Relaxed structures from a DFT study of P(CH3)3 adsorbed on Al-terminated θ-CuAl2(001)

They can include metastable forms and reference structures, such as a clean host or a free molecule. Learned potentials proposed many of the starting structures, and made any amorphous part.

A slab (Al64C3Cu24H9P), relaxed in rev-vdW-DF2 with the first 48 atoms held:
101
Lattice="12.0884 0 0 0 12.0884 0 0 0 25" pbc="T T F"
Al 3.979 0.957 6
Al 10.023 0.957 6
Al 0.957 2.065 6
Al 7.001 2.065 6
Al 5.088 3.979 6
Al 11.132 3.979 6
Al 2.065 5.088 6
Al 8.11 5.088 6
Al 3.979 7.001 6
Al 10.023 7.001 6
Al 0.957 8.11 6
Al 7.001 8.11 6
Al 5.088 10.023 6
Al 11.132 10.023 6
Al 2.065 11.132 6
Al 8.11 11.132 6
Cu 0 0 7.218
Cu 6.044 0 7.218
Cu 3.022 3.022 7.218
Cu 9.066 3.022 7.218
Cu 0 6.044 7.218
Cu 6.044 6.044 7.218
Cu 3.022 9.066 7.218
Cu 9.066 9.066 7.218
Al 2.065 0.957 8.435
Al 8.11 0.957 8.435
Al 5.088 2.065 8.435
Al 11.132 2.065 8.435
Al 0.957 3.979 8.435
Al 7.001 3.979 8.435
Al 3.979 5.088 8.435
Al 10.023 5.088 8.435
Al 2.065 7.001 8.435
Al 8.11 7.001 8.435
Al 5.088 8.11 8.435
Al 11.132 8.11 8.435
Al 0.957 10.023 8.435
Al 7.001 10.023 8.435
Al 3.979 11.132 8.435
Al 10.023 11.132 8.435
Cu 0 0 9.653
Cu 6.044 0 9.653
Cu 3.022 3.022 9.653
Cu 9.066 3.022 9.653
Cu 0 6.044 9.653
Cu 6.044 6.044 9.653
Cu 3.022 9.066 9.653
Cu 9.066 9.066 9.653
Al 3.98 0.941 10.823
Al 10.008 0.947 10.803
Al 0.95 2.075 10.823
Al 6.99 2.084 10.81
Al 5.096 3.977 10.817
Al 11.144 3.968 10.82
Al 2.083 5.103 10.815
Al 8.119 5.113 10.816
Al 3.981 7.001 10.842
Al 10.01 7.001 10.824
Al 0.958 8.113 10.818
Al 6.994 8.133 10.796
Al 5.107 10.016 10.79
Al 11.157 10.004 10.803
Al 2.092 11.139 10.816
Al 8.108 11.134 10.836
Cu 0.033 0.002 12.121
Cu 3.022 3.016 12.125
Cu 9.069 3.051 12.119
Cu -0.001 6.04 12.122
Cu 6.039 6.066 12.128
Cu 3.038 9.056 12.123
Cu 9.068 9.094 12.137
Cu 6.07 12.087 12.134
Al 5.234 8.267 13.034
Al 10.02 11.206 13.037
Al 2.149 0.89 13.092
Al 8.157 0.972 13.083
Al 5.122 2.102 13.098
Al 11.146 2.08 13.112
Al 0.918 3.936 13.097
Al 6.969 3.969 13.101
Al 3.949 5.111 13.113
Al 9.976 5.152 13.096
Al 2.092 6.964 13.113
Al 8.117 7.017 13.112
Al 11.166 8.133 13.105
Al 0.942 9.984 13.097
Al 4.011 11.111 13.124
Al 7.117 10.136 13.306
P 7.405 10.394 15.754
H 6.785 0.628 16.102
H 9.732 9.814 16.137
H 5.366 11.644 16.165
H 9.486 11.58 16.165
H 7.366 8.029 16.305
H 5.733 8.734 16.342
C 9.068 10.617 16.49
C 6.415 11.752 16.479
C 6.782 8.906 16.623
H 9.011 10.589 17.59
H 6.474 11.736 17.578
H 6.861 9.026 17.713

A slab (Al64C3Cu24H9P), relaxed in rev-vdW-DF2 with the first 48 atoms held:
101
Lattice="12.0884 0 0 0 12.0884 0 0 0 25" pbc="T T F"
Al 3.979 0.957 6
Al 10.023 0.957 6
Al 0.957 2.065 6
Al 7.001 2.065 6
Al 5.088 3.979 6
Al 11.132 3.979 6
Al 2.065 5.088 6
Al 8.11 5.088 6
Al 3.979 7.001 6
Al 10.023 7.001 6
Al 0.957 8.11 6
Al 7.001 8.11 6
Al 5.088 10.023 6
Al 11.132 10.023 6
Al 2.065 11.132 6
Al 8.11 11.132 6
Cu 0 0 7.218
Cu 6.044 0 7.218
Cu 3.022 3.022 7.218
Cu 9.066 3.022 7.218
Cu 0 6.044 7.218
Cu 6.044 6.044 7.218
Cu 3.022 9.066 7.218
Cu 9.066 9.066 7.218
Al 2.065 0.957 8.435
Al 8.11 0.957 8.435
Al 5.088 2.065 8.435
Al 11.132 2.065 8.435
Al 0.957 3.979 8.435
Al 7.001 3.979 8.435
Al 3.979 5.088 8.435
Al 10.023 5.088 8.435
Al 2.065 7.001 8.435
Al 8.11 7.001 8.435
Al 5.088 8.11 8.435
Al 11.132 8.11 8.435
Al 0.957 10.023 8.435
Al 7.001 10.023 8.435
Al 3.979 11.132 8.435
Al 10.023 11.132 8.435
Cu 0 0 9.653
Cu 6.044 0 9.653
Cu 3.022 3.022 9.653
Cu 9.066 3.022 9.653
Cu 0 6.044 9.653
Cu 6.044 6.044 9.653
Cu 3.022 9.066 9.653
Cu 9.066 9.066 9.653
Al 3.981 0.94 10.823
Al 10.008 0.947 10.803
Al 0.95 2.075 10.824
Al 6.99 2.084 10.81
Al 5.096 3.977 10.817
Al 11.144 3.968 10.82
Al 2.083 5.102 10.815
Al 8.118 5.113 10.816
Al 3.98 7.001 10.841
Al 10.01 7.001 10.824
Al 0.958 8.113 10.818
Al 6.994 8.132 10.796
Al 5.107 10.016 10.79
Al 11.157 10.005 10.803
Al 2.093 11.139 10.816
Al 8.109 11.133 10.836
Cu 0.033 0.002 12.121
Cu 3.022 3.015 12.125
Cu 9.069 3.051 12.12
Cu -0.001 6.04 12.123
Cu 6.039 6.066 12.128
Cu 3.038 9.056 12.123
Cu 9.068 9.094 12.136
Cu 6.072 12.086 12.134
Al 5.233 8.265 13.033
Al 10.022 11.204 13.04
Al 2.152 0.887 13.091
Al 8.16 0.971 13.081
Al 5.122 2.101 13.098
Al 11.146 2.08 13.112
Al 0.918 3.936 13.098
Al 6.968 3.968 13.101
Al 3.948 5.111 13.112
Al 9.973 5.155 13.095
Al 2.092 6.964 13.113
Al 8.113 7.021 13.116
Al 11.167 8.134 13.104
Al 0.943 9.984 13.097
Al 4.016 11.107 13.129
Al 7.117 10.134 13.306
P 7.409 10.388 15.754
H 6.936 0.656 16.108
H 9.698 9.666 16.123
H 9.558 11.444 16.163
H 5.453 11.762 16.172
H 7.228 8.032 16.313
H 5.639 8.832 16.346
C 9.085 10.505 16.484
C 6.507 11.804 16.484
C 6.696 8.942 16.627
H 9.031 10.474 17.583
H 6.569 11.783 17.582
H 6.782 9.062 17.718

A slab (Al64C3Cu24H9P), relaxed in rev-vdW-DF2 with the first 48 atoms held:
101
Lattice="12.0884 0 0 0 12.0884 0 0 0 25" pbc="T T F"
Al 3.979 0.957 6
Al 10.023 0.957 6
Al 0.957 2.065 6
Al 7.001 2.065 6
Al 5.088 3.979 6
Al 11.132 3.979 6
Al 2.065 5.088 6
Al 8.11 5.088 6
Al 3.979 7.001 6
Al 10.023 7.001 6
Al 0.957 8.11 6
Al 7.001 8.11 6
Al 5.088 10.023 6
Al 11.132 10.023 6
Al 2.065 11.132 6
Al 8.11 11.132 6
Cu 0 0 7.218
Cu 6.044 0 7.218
Cu 3.022 3.022 7.218
Cu 9.066 3.022 7.218
Cu 0 6.044 7.218
Cu 6.044 6.044 7.218
Cu 3.022 9.066 7.218
Cu 9.066 9.066 7.218
Al 2.065 0.957 8.435
Al 8.11 0.957 8.435
Al 5.088 2.065 8.435
Al 11.132 2.065 8.435
Al 0.957 3.979 8.435
Al 7.001 3.979 8.435
Al 3.979 5.088 8.435
Al 10.023 5.088 8.435
Al 2.065 7.001 8.435
Al 8.11 7.001 8.435
Al 5.088 8.11 8.435
Al 11.132 8.11 8.435
Al 0.957 10.023 8.435
Al 7.001 10.023 8.435
Al 3.979 11.132 8.435
Al 10.023 11.132 8.435
Cu 0 0 9.653
Cu 6.044 0 9.653
Cu 3.022 3.022 9.653
Cu 9.066 3.022 9.653
Cu 0 6.044 9.653
Cu 6.044 6.044 9.653
Cu 3.022 9.066 9.653
Cu 9.066 9.066 9.653
Al 10.011 0.946 10.819
Al 3.97 0.954 10.817
Al 0.947 2.09 10.816
Al 6.982 2.081 10.815
Al 5.085 3.979 10.842
Al 11.144 3.978 10.824
Al 2.072 5.111 10.796
Al 8.108 5.09 10.818
Al 3.959 6.994 10.791
Al 9.997 6.982 10.803
Al 0.958 8.111 10.836
Al 6.974 8.117 10.816
Al 5.086 10.007 10.823
Al 11.147 10.013 10.803
Al 2.076 11.15 10.811
Al 8.117 11.141 10.823
Cu 12.086 0.028 12.12
Cu 3.027 3.044 12.128
Cu 9.066 3.017 12.122
Cu 6.029 6.034 12.123
Cu 12.086 6.071 12.136
Cu 2.996 9.063 12.135
Cu 9.034 9.068 12.121
Cu 6.044 12.082 12.125
Al 3.832 5.245 13.035
Al 11.135 8.183 13.037
Al 2.098 0.946 13.101
Al 8.148 0.914 13.097
Al 5.117 2.089 13.112
Al 11.178 2.128 13.097
Al 6.974 3.942 13.113
Al 0.948 3.993 13.11
Al 9.988 5.111 13.105
Al 8.124 6.962 13.097
Al 5.056 8.089 13.124
Al 0.91 10.038 13.085
Al 6.918 9.957 13.092
Al 10.009 11.147 13.112
Al 3.944 11.167 13.098
Al 1.947 7.112 13.306
P 1.655 7.358 15.755
H 11.407 6.811 16.135
H 2.313 9.668 16.11
H 3.713 8.57 16.181
H 11.68 8.573 16.172
H 1.651 4.991 16.299
H 3.297 5.666 16.337
C 12.083 7.603 16.492
C 2.665 8.697 16.489
C 2.252 5.856 16.618
H 0.052 7.568 17.591
H 2.598 8.681 17.587
H 2.175 5.974 17.71

A slab (Al64C3Cu24H9P), relaxed in rev-vdW-DF2 with the first 48 atoms held:
101
Lattice="12.0884 0 0 0 12.0884 0 0 0 25" pbc="T T F"
Al 3.979 0.957 6
Al 10.023 0.957 6
Al 0.957 2.065 6
Al 7.001 2.065 6
Al 5.088 3.979 6
Al 11.132 3.979 6
Al 2.065 5.088 6
Al 8.11 5.088 6
Al 3.979 7.001 6
Al 10.023 7.001 6
Al 0.957 8.11 6
Al 7.001 8.11 6
Al 5.088 10.023 6
Al 11.132 10.023 6
Al 2.065 11.132 6
Al 8.11 11.132 6
Cu 0 0 7.218
Cu 6.044 0 7.218
Cu 3.022 3.022 7.218
Cu 9.066 3.022 7.218
Cu 0 6.044 7.218
Cu 6.044 6.044 7.218
Cu 3.022 9.066 7.218
Cu 9.066 9.066 7.218
Al 2.065 0.957 8.435
Al 8.11 0.957 8.435
Al 5.088 2.065 8.435
Al 11.132 2.065 8.435
Al 0.957 3.979 8.435
Al 7.001 3.979 8.435
Al 3.979 5.088 8.435
Al 10.023 5.088 8.435
Al 2.065 7.001 8.435
Al 8.11 7.001 8.435
Al 5.088 8.11 8.435
Al 11.132 8.11 8.435
Al 0.957 10.023 8.435
Al 7.001 10.023 8.435
Al 3.979 11.132 8.435
Al 10.023 11.132 8.435
Cu 0 0 9.653
Cu 6.044 0 9.653
Cu 3.022 3.022 9.653
Cu 9.066 3.022 9.653
Cu 0 6.044 9.653
Cu 6.044 6.044 9.653
Cu 3.022 9.066 9.653
Cu 9.066 9.066 9.653
Al 10.002 0.944 10.808
Al 3.958 0.951 10.793
Al 0.956 2.066 10.837
Al 6.974 2.073 10.817
Al 5.086 3.963 10.824
Al 11.143 3.967 10.804
Al 2.081 5.111 10.806
Al 8.119 5.098 10.822
Al 3.974 7 10.817
Al 10.013 6.993 10.823
Al 0.95 8.137 10.817
Al 6.986 8.125 10.815
Al 5.089 10.022 10.839
Al 11.149 10.025 10.824
Al 8.111 11.138 10.817
Al 2.072 11.152 10.792
Cu 0.001 0.029 12.135
Cu 2.994 3.023 12.135
Cu 9.034 3.025 12.121
Cu 6.048 6.04 12.123
Cu 12.086 6.078 12.121
Cu 3.032 9.083 12.124
Cu 9.073 9.064 12.124
Cu 6.026 12.081 12.125
Al 3.831 11.277 13.028
Al 8.121 0.922 13.1
Al 5.053 2.051 13.129
Al 11.124 2.127 13.065
Al 6.921 3.916 13.091
Al 0.892 3.984 13.056
Al 3.95 5.124 13.1
Al 10.008 5.102 13.113
Al 2.102 6.989 13.098
Al 8.151 6.961 13.098
Al 5.123 8.134 13.112
Al 11.201 8.196 13.09
Al 6.977 9.989 13.112
Al 0.98 10.063 13.133
Al 9.987 11.164 13.099
Al 1.959 1.066 13.303
P 1.692 1.347 15.751
H 11.385 1.504 16.125
H 2.969 3.38 16.112
H 1.214 3.697 16.143
H 11.943 11.9 16.138
H 3.919 0.575 16.334
H 2.743 11.329 16.345
C 0.092 0.832 16.476
C 2 3.002 16.472
C 2.901 0.289 16.634
H 0.137 0.856 17.576
H 2.01 2.951 17.572
H 2.792 0.395 17.724
